Relaxed surfaces of Al5Mn7Ni4 (P4mm)

Miller indices refer to the conventional cell with roughly a = 5.5 Å, c = 6.8 Å. A slab's termination, or an adsorbate's site, needn't be the most stable one. Unless it was free, the lattice is the bulk crystal's, which may come from another functional.

A (101) slab (15 Al, 21 Mn and 12 Ni atoms, net moment 1.4 μB), relaxed in r2SCAN with the first 16 atoms held:
48
Lattice="5.4857 0 0 0 8.7317 0 0 0 25.132" pbc="T T F"
Al 2.743 4.309 11.408
Mn 0 0.113 11.545
Ni 1.372 2.248 11.507
Ni 4.114 2.248 11.507
Mn 0 4.37 11.457
Mn 1.38 6.597 11.482
Mn 4.105 6.597 11.482
Al 2.743 0.18 11.6
Al 0 2.586 13.542
Ni 1.372 0.525 13.641
Ni 4.114 0.525 13.641
Al 2.743 2.606 13.558
Mn 1.38 4.863 13.63
Mn 4.105 4.863 13.63
Mn 2.743 7.122 13.679
Al 0 7.177 13.724
Al 2.743 7.825 7.021
Mn 1.38 1.453 7.136
Mn 4.106 1.453 7.136
Mn 0 7.859 7.084
Mn 0 3.782 7.234
Al 2.743 3.792 7.249
Ni 1.419 5.837 7.365
Ni 4.067 5.837 7.365
Al 0 6.032 9.286
Al 2.743 6.064 9.326
Mn 1.376 8.317 9.332
Mn 4.11 8.317 9.332
Mn 2.743 1.857 9.397
Ni 1.381 3.962 9.37
Ni 4.104 3.962 9.37
Al 0 1.923 9.455
Al 2.743 0.818 15.695
Mn 0 0.905 15.758
Mn 1.386 3.137 15.773
Mn 4.099 3.137 15.773
Mn 0 5.376 15.805
Al 2.743 5.471 15.849
Ni 1.366 7.536 15.761
Ni 4.12 7.536 15.761
Ni 1.358 5.629 17.798
Ni 4.128 5.629 17.798
Al 0 7.646 17.85
Al 2.743 7.634 17.902
Mn 1.369 1.255 18.01
Mn 4.116 1.255 18.01
Mn 2.743 3.579 18.037
Al 0 3.623 18.079

A (101) slab (15 Al, 21 Mn and 12 Ni atoms, net moment 0.6 μB), relaxed in r2SCAN with the first 16 atoms held:
48
Lattice="5.4857 0 0 0 8.7317 0 0 0 25.1414" pbc="T T F"
Al 0 6.032 11.408
Al 2.743 6.052 11.424
Mn 2.743 1.836 11.545
Ni 1.372 3.972 11.507
Ni 4.114 3.972 11.507
Mn 1.38 8.309 11.496
Mn 4.105 8.309 11.496
Al 0 1.892 11.59
Al 2.743 4.309 13.542
Ni 1.372 2.248 13.641
Ni 4.114 2.248 13.641
Mn 0 4.37 13.591
Mn 1.38 6.597 13.616
Mn 4.105 6.597 13.616
Mn 0 0.113 13.679
Al 2.743 0.18 13.734
Al 0 0.815 7.014
Al 2.743 0.799 6.987
Mn 1.371 3.109 7.142
Mn 4.114 3.109 7.142
Mn 2.743 5.466 7.223
Al 0 5.515 7.288
Ni 1.352 7.553 7.333
Ni 4.134 7.553 7.333
Mn 0 7.83 9.326
Al 2.743 7.771 9.272
Mn 1.379 1.322 9.351
Mn 4.107 1.322 9.351
Mn 0 3.596 9.379
Ni 1.371 5.704 9.379
Ni 4.114 5.704 9.379
Al 2.743 3.666 9.456
Al 0 2.565 15.686
Al 2.743 2.572 15.684
Ni 1.377 0.532 15.778
Ni 4.109 0.532 15.778
Mn 1.383 4.862 15.795
Mn 4.102 4.862 15.795
Mn 2.743 7.113 15.795
Al 0 7.175 15.845
Ni 1.412 7.376 17.791
Ni 4.074 7.376 17.791
Mn 0 0.699 17.916
Al 2.743 0.69 17.882
Mn 1.393 3.036 17.938
Mn 4.093 3.036 17.938
Mn 0 5.348 18.051
Al 2.743 5.375 18.115

A (110) slab (15 Al, 21 Mn and 12 Ni atoms, net moment 4.3 μB), relaxed in r2SCAN with the first 16 atoms held:
48
Lattice="6.7934 0 0 0 7.758 0 0 0 23.99" pbc="T T F"
Al 0.068 0 11.019
Mn 3.253 0 11.019
Ni 1.634 1.94 11.019
Mn 5.001 1.952 11.019
Al 0.083 3.879 11.019
Al 3.2 3.879 11.019
Ni 1.634 5.818 11.019
Mn 5.001 5.806 11.019
Mn 5.001 3.879 12.946
Ni 1.634 0 12.959
Mn 5.001 0 12.971
Al 3.175 1.939 12.958
Mn 6.79 1.939 12.958
Ni 1.634 3.879 12.958
Al 3.175 5.818 12.958
Mn 6.79 5.818 12.958
Al 3.03 0 7.018
Mn 5.045 1.884 7.01
Mn 3.109 3.879 7
Mn 5.045 5.874 7.01
Al 0.243 0 7.073
Al 0.21 3.879 7.062
Ni 1.61 1.943 7.253
Ni 1.61 5.815 7.253
Mn 5.05 0 9.031
Mn 6.789 1.958 9.049
Mn 4.98 3.879 9
Mn 6.789 5.8 9.049
Ni 1.611 0 9.137
Al 3.152 1.91 9.06
Ni 1.663 3.879 9.116
Al 3.152 5.848 9.06
Ni 1.625 1.948 14.849
Ni 1.625 5.81 14.849
Al 0.108 0 14.925
Al 3.172 0 14.893
Al 0.084 3.879 14.911
Mn 3.265 3.879 14.939
Mn 5.007 1.926 14.983
Mn 5.007 5.832 14.983
Ni 1.712 0 16.719
Ni 1.627 3.879 16.711
Mn 4.915 0 16.968
Mn 0.175 1.908 16.959
Al 3.024 1.966 16.95
Mn 5.026 3.879 16.995
Mn 0.175 5.85 16.959
Al 3.024 5.792 16.95

A (001) slab (10 Al, 14 Mn and 8 Ni atoms, net moment 1.7 μB), relaxed in r2SCAN with the first 16 atoms held:
32
Lattice="5.4857 0 0 0 5.4857 0 0 0 26.0782" pbc="T T F"
Al 2.743 0 10.318
Al 0 2.743 10.318
Al 2.743 2.743 10.344
Mn 0 0 10.397
Mn 1.38 1.38 12.145
Mn 4.105 1.38 12.145
Mn 1.38 4.105 12.145
Mn 4.105 4.105 12.145
Mn 2.743 0 13.933
Mn 0 2.743 13.933
Al 0 0 14.005
Al 2.743 2.743 14.02
Ni 1.372 1.372 15.571
Ni 4.114 1.372 15.571
Ni 1.372 4.114 15.571
Ni 4.114 4.114 15.571
Mn 2.743 0 7.113
Mn 0 2.743 7.113
Al 2.743 2.743 7.249
Al 0 0 7.272
Ni 1.376 1.376 8.769
Ni 4.11 1.376 8.769
Ni 1.376 4.11 8.769
Ni 4.11 4.11 8.769
Al 2.743 0 17.076
Al 0 2.743 17.076
Al 2.743 2.743 17.102
Mn 0 0 17.203
Mn 1.396 1.396 18.942
Mn 4.089 1.396 18.942
Mn 1.396 4.089 18.942
Mn 4.089 4.089 18.942

A (100) slab (10 Al, 14 Mn and 8 Ni atoms, net moment 1 μB), relaxed in r2SCAN with the first 16 atoms held:
32
Lattice="6.7934 0 0 0 5.4857 0 0 0 23.8798" pbc="T T F"
Al 3.175 0 9.883
Mn 6.79 0 9.883
Al 0.083 2.743 9.883
Al 3.2 2.743 9.883
Mn 5.001 1.38 11.245
Mn 5.001 4.105 11.245
Ni 1.634 1.372 11.254
Ni 1.634 4.114 11.254
Al 0.068 0 12.626
Mn 3.253 0 12.626
Al 3.175 2.743 12.626
Mn 6.79 2.743 12.626
Ni 1.634 1.372 13.997
Mn 5.001 1.38 14.006
Ni 1.634 4.114 13.997
Mn 5.001 4.105 14.006
Mn 3.074 0 7.013
Mn 0.157 2.743 7.032
Al 0.105 0 7.111
Al 3.151 2.743 7.116
Mn 5.007 1.377 8.416
Mn 5.007 4.108 8.416
Ni 1.637 1.375 8.52
Ni 1.637 4.111 8.52
Al 3.137 0 15.446
Al 0.102 2.743 15.41
Al 3.166 2.743 15.44
Mn 0.042 0 15.458
Ni 1.61 1.393 16.661
Ni 1.61 4.093 16.661
Mn 5.015 1.372 16.801
Mn 5.015 4.114 16.801
